Relaxed crystal structures

La2Sn2O7 (P21/c), relaxed in r2SCAN:
{"group": "P2_1/c", "cell": {"a": 5.662, "b": 9.081, "c": 14.373, "beta": 115.72}, "sites": [["La", "4e", 0.039, 0.2613, 0.3048], ["La", "4e", 0.3457, 0.0505, 0.6116], ["Sn", "4e", 0.212, 0.7868, -0.0182], ["Sn", "4e", 0.4284, 0.4311, 0.6448], ["O", "4e", 0.018, 0.6585, 0.0397], ["O", "4e", 0.3621, 0.757, 0.8782], ["O", "4e", 0.3047, 0.5865, 0.7114], ["O", "4e", 0.2067, -0.0163, 0.7459], ["O", "4e", 0.1555, 0.2128, 0.1497], ["O", "4e", 0.2551, 0.4982, 0.4995], ["O", "4e", 0.4643, 0.174, 0.4187]]}

Sc2Si2O7 (P21/c), relaxed in r2SCAN:
{"group": "P2_1/c", "cell": {"a": 5.094, "b": 8.031, "c": 14.29, "beta": 118.6}, "sites": [["Sc", "4e", -0.0184, 0.2017, 0.2456], ["Sc", "4e", 0.3232, 0.0792, 0.6067], ["Si", "4e", 0.3599, 0.7485, 0.0236], ["Si", "4e", 0.3642, 0.4893, 0.6675], ["O", "4e", 0.0883, 0.6395, 0.0199], ["O", "4e", 0.3775, 0.7385, 0.9134], ["O", "4e", 0.2169, 0.6049, 0.7231], ["O", "4e", 0.279, -0.014, 0.7419], ["O", "4e", 0.2185, 0.1927, 0.1592], ["O", "4e", 0.3346, 0.5609, 0.557], ["O", "4e", 0.3591, 0.1455, 0.3839]]}

Y2Ge2O7 (P21/c), relaxed in r2SCAN:
{"group": "P2_1/c", "cell": {"a": 5.445, "b": 8.53, "c": 14.977, "beta": 117.64}, "sites": [["Y", "4e", 0.0009, 0.2017, 0.2552], ["Y", "4e", 0.3366, 0.0786, 0.6042], ["Ge", "4e", 0.3331, 0.755, 0.0168], ["Ge", "4e", 0.371, 0.4843, 0.6672], ["O", "4e", 0.0742, 0.6445, 0.0243], ["O", "4e", 0.3465, 0.7453, 0.9035], ["O", "4e", 0.219, 0.5916, 0.7285], ["O", "4e", 0.274, -0.0083, 0.7419], ["O", "4e", 0.2339, 0.2008, 0.1636], ["O", "4e", 0.3241, 0.5486, 0.5498], ["O", "4e", 0.3812, 0.1423, 0.397]]}

Sc2Ge2O7 (P21/c), relaxed in r2SCAN:
{"group": "P2_1/c", "cell": {"a": 5.176, "b": 8.233, "c": 14.728, "beta": 119.49}, "sites": [["Sc", "4e", -0.0213, 0.216, 0.2485], ["Sc", "4e", 0.3193, 0.0675, 0.6127], ["Ge", "4e", 0.3542, 0.7524, 0.0174], ["Ge", "4e", 0.3543, 0.4754, 0.6592], ["O", "4e", 0.0758, 0.6365, 0.0199], ["O", "4e", 0.3936, 0.7289, 0.9071], ["O", "4e", 0.2245, 0.6041, 0.7219], ["O", "4e", 0.265, -0.0243, 0.7424], ["O", "4e", 0.1914, 0.2102, 0.158], ["O", "4e", 0.3142, 0.542, 0.5405], ["O", "4e", 0.3586, 0.1468, 0.3771]]}
